Relaxed structures: Im-3m Na(110) on Fm-3m Pd(111)

8 cells of Na(110) on 15 of Pd(111), with [001] along [10-1]; the film is strained by +0.9% and −1.2% in the plane and +0.6% along its normal. The learned potential PET-MAD placed the film on the substrate, for up to three pairs of terminations. DFT then relaxed up to 6 Å on each side of the interface, with the rest of the substrate held and the rest of the film rigid, and the same atoms of each slab alone.

The interface (Na32Pd90), relaxed in r2SCAN+rVV10:
122
Lattice="-8.2673 0 0 4.1336 -11.9328 0 0 0 35.84" pbc="T T F"
Pd -2.753 -11.138 6.646
Pd 0.003 -11.138 6.646
Pd 2.758 -11.138 6.646
Pd -4.131 -8.751 6.646
Pd -1.375 -8.751 6.646
Pd 1.381 -8.751 6.646
Pd -5.509 -6.365 6.646
Pd -2.753 -6.365 6.646
Pd 0.003 -6.365 6.646
Pd -6.887 -3.978 6.646
Pd -4.131 -3.978 6.646
Pd -1.375 -3.978 6.646
Pd -5.509 -1.592 6.646
Pd -2.753 -1.592 6.646
Pd 0.003 -1.592 6.646
Pd -4.133 -10.345 8.901
Pd -1.377 -10.345 8.901
Pd 1.379 -10.345 8.901
Pd -2.755 -7.958 8.901
Pd 0.001 -7.958 8.901
Pd 2.757 -7.958 8.901
Pd -4.133 -5.572 8.901
Pd -1.377 -5.572 8.901
Pd 1.379 -5.572 8.901
Pd -5.511 -3.185 8.901
Pd -2.755 -3.185 8.901
Pd 0.001 -3.185 8.901
Pd -6.888 -0.799 8.901
Pd -4.133 -0.799 8.901
Pd -1.377 -0.799 8.901
Pd -2.756 -9.546 11.128
Pd 0 -9.546 11.128
Pd 2.756 -9.546 11.128
Pd -4.134 -7.16 11.128
Pd -1.378 -7.16 11.128
Pd 1.378 -7.16 11.128
Pd -5.511 -4.773 11.128
Pd -2.756 -4.773 11.128
Pd 0 -4.773 11.128
Pd -6.889 -2.387 11.128
Pd -4.134 -2.387 11.128
Pd -1.378 -2.387 11.128
Pd -5.511 0 11.128
Pd -2.756 0 11.128
Pd 0 0 11.128
Pd -0.009 -6.351 13.344
Pd -5.502 -6.347 13.333
Pd -6.89 -3.943 13.324
Pd -5.503 -1.552 13.347
Pd -2.755 -11.107 13.37
Pd 0.003 -11.113 13.378
Pd 2.757 -11.117 13.381
Pd -4.126 -8.737 13.371
Pd -1.381 -8.738 13.378
Pd 1.378 -8.735 13.357
Pd -2.75 -6.364 13.373
Pd -4.119 -3.961 13.351
Pd -1.384 -3.966 13.366
Pd -2.751 -1.572 13.384
Pd -0.007 -1.559 13.359
Pd 1.372 -5.533 15.505
Pd -5.493 -3.139 15.53
Pd -4.128 -10.316 15.641
Pd -1.378 -10.32 15.644
Pd 1.383 -10.316 15.632
Pd -5.497 -7.93 15.572
Pd -0.011 -7.938 15.599
Pd -4.112 -5.558 15.583
Pd -1.389 -5.571 15.623
Pd -2.748 -3.17 15.648
Pd -0.021 -3.153 15.564
Pd -6.891 -0.753 15.582
Pd -4.12 -0.766 15.633
Pd -2.748 -7.951 15.665
Pd -1.384 -0.772 15.656
Pd 1.395 -7.106 17.749
Pd -5.523 -4.757 17.719
Pd -6.878 -2.412 17.743
Pd 0.029 -4.764 17.785
Pd 0.017 -9.522 17.897
Pd 2.756 -9.495 17.879
Pd -4.144 -7.132 17.891
Pd -2.758 -4.776 17.94
Pd -4.146 -2.406 17.886
Pd -8.253 -0.015 17.899
Pd -5.511 -0.037 17.88
Pd 1.384 -11.91 17.961
Pd -2.747 -9.565 17.968
Pd -1.349 -7.146 17.963
Pd -1.356 -2.397 17.952
Na 3.232 -10.759 20.279
Na -0.918 -10.707 20.278
Na -2.933 -7.851 20.29
Na 1.089 -7.919 20.255
Na -4.787 -4.818 20.257
Na -1.016 -4.777 20.27
Na -2.925 -1.707 20.288
Na -7.122 -1.63 20.259
Na 1.179 -4.812 23.338
Na -2.969 -10.779 23.394
Na 1.162 -10.776 23.388
Na -5.037 -7.792 23.37
Na -0.905 -7.789 23.399
Na -2.955 -4.81 23.438
Na -5.031 -1.834 23.379
Na -0.895 -1.83 23.391
Na -0.898 -10.761 26.423
Na 3.236 -10.761 26.423
Na -2.964 -7.777 26.423
Na 1.169 -7.777 26.423
Na -5.031 -4.794 26.423
Na -0.898 -4.794 26.423
Na -7.098 -1.811 26.423
Na -2.964 -1.811 26.423
Na -2.958 -10.757 29.32
Na 1.176 -10.757 29.32
Na -5.025 -7.774 29.32
Na -0.891 -7.774 29.32
Na -2.958 -4.79 29.32
Na 1.176 -4.79 29.32
Na -5.025 -1.807 29.32
Na -0.891 -1.807 29.32

The strained slab of Im-3m Na(110) alone (Na32), relaxed in r2SCAN+rVV10:
32
Lattice="-8.2673 0 0 4.1336 -11.9328 0 0 0 22.4" pbc="T T F"
Na -0.899 -10.761 6.563
Na 3.235 -10.761 6.563
Na -2.966 -7.777 6.563
Na 1.168 -7.777 6.563
Na -5.032 -4.794 6.563
Na -0.899 -4.794 6.563
Na -7.099 -1.811 6.563
Na -2.966 -1.811 6.563
Na -2.966 -10.762 9.608
Na 1.167 -10.762 9.608
Na -5.033 -7.779 9.608
Na -0.899 -7.779 9.609
Na -2.966 -4.796 9.608
Na 1.167 -4.796 9.608
Na -5.033 -1.812 9.608
Na -0.899 -1.812 9.608
Na -0.899 -10.761 12.669
Na 3.235 -10.761 12.669
Na -2.966 -7.778 12.669
Na 1.168 -7.778 12.669
Na -5.032 -4.795 12.669
Na -0.899 -4.795 12.669
Na -7.099 -1.812 12.669
Na -2.966 -1.812 12.669
Na -2.959 -10.757 15.566
Na 1.175 -10.757 15.566
Na -5.026 -7.774 15.566
Na -0.892 -7.774 15.566
Na -2.959 -4.791 15.566
Na 1.175 -4.791 15.566
Na -5.026 -1.808 15.566
Na -0.892 -1.808 15.566
